Relaxed crystal structures

Pd6Sb2As (P-62m), relaxed in r2SCAN:
{"group": "P-62m", "cell": {"a": 6.946, "c": 3.668}, "sites": [["Pd", "3f", 0.3882, 0, 0], ["As", "1a", 0, 0, 0], ["Sb", "2d", "1/3", "2/3", 0.5], ["Pd", "3g", 0.746, 0, 0.5]]}

Pd6SiTe2 (P-62m), relaxed in PBE:
{"group": "P-62m", "cell": {"a": 6.974, "c": 3.747}, "sites": [["Pd", "3f", 0.3613, 0, 0], ["Si", "1a", 0, 0, 0], ["Te", "2d", "1/3", "2/3", 0.5], ["Pd", "3g", 0.7621, 0, 0.5]]}

Pd6BTe2 (P-62m), relaxed in PBE:
{"group": "P-62m", "cell": {"a": 7.14, "c": 3.331}, "sites": [["Pd", "3f", 0.3748, 0, 0], ["B", "1a", 0, 0, 0], ["Te", "2d", "1/3", "2/3", 0.5], ["Pd", "3g", 0.7762, 0, 0.5]]}

PdPtAs (P-62m), relaxed in PBE:
{"group": "P-62m", "cell": {"a": 6.625, "c": 3.893}, "sites": [["Pd", "3f", 0.394, 0, 0], ["As", "1a", 0, 0, 0], ["As", "2d", "1/3", "2/3", 0.5], ["Pt", "3g", 0.7345, 0, 0.5]]}

RhPdAs (P-62m), relaxed in PBE:
{"group": "P-62m", "cell": {"a": 6.499, "c": 3.736}, "sites": [["Pd", "3f", 0.3969, 0, 0], ["As", "1a", 0, 0, 0], ["As", "2d", "1/3", "2/3", 0.5], ["Rh", "3g", 0.7365, 0, 0.5]]}

Rh3Pd3AsTe2 (P-62m), relaxed in PBE:
{"group": "P-62m", "cell": {"a": 6.865, "c": 3.725}, "sites": [["Pd", "3f", 0.3867, 0, 0], ["As", "1a", 0, 0, 0], ["Te", "2d", "1/3", "2/3", 0.5], ["Rh", "3g", 0.7511, 0, 0.5]]}

ScPdZn (P-62m), relaxed in r2SCAN:
{"group": "P-62m", "cell": {"a": 7.239, "c": 3.386}, "sites": [["Sc", "3f", 0.395, 0, 0], ["Pd", "1a", 0, 0, 0], ["Pd", "2d", "1/3", "2/3", 0.5], ["Zn", "3g", 0.7283, 0, 0.5]]}

ScMgPd (P-62m), relaxed in r2SCAN:
{"group": "P-62m", "cell": {"a": 7.191, "c": 3.851}, "sites": [["Sc", "3f", 0.41, 0, 0], ["Pd", "1a", 0, 0, 0], ["Pd", "2d", "1/3", "2/3", 0.5], ["Mg", "3g", 0.7474, 0, 0.5]]}

Sc3Mg3RhPd2 (P-62m), relaxed in r2SCAN:
{"group": "P-62m", "cell": {"a": 7.082, "c": 3.922}, "sites": [["Sc", "3f", 0.4025, 0, 0], ["Rh", "1a", 0, 0, 0], ["Pd", "2d", "1/3", "2/3", 0.5], ["Mg", "3g", 0.7507, 0, 0.5]]}
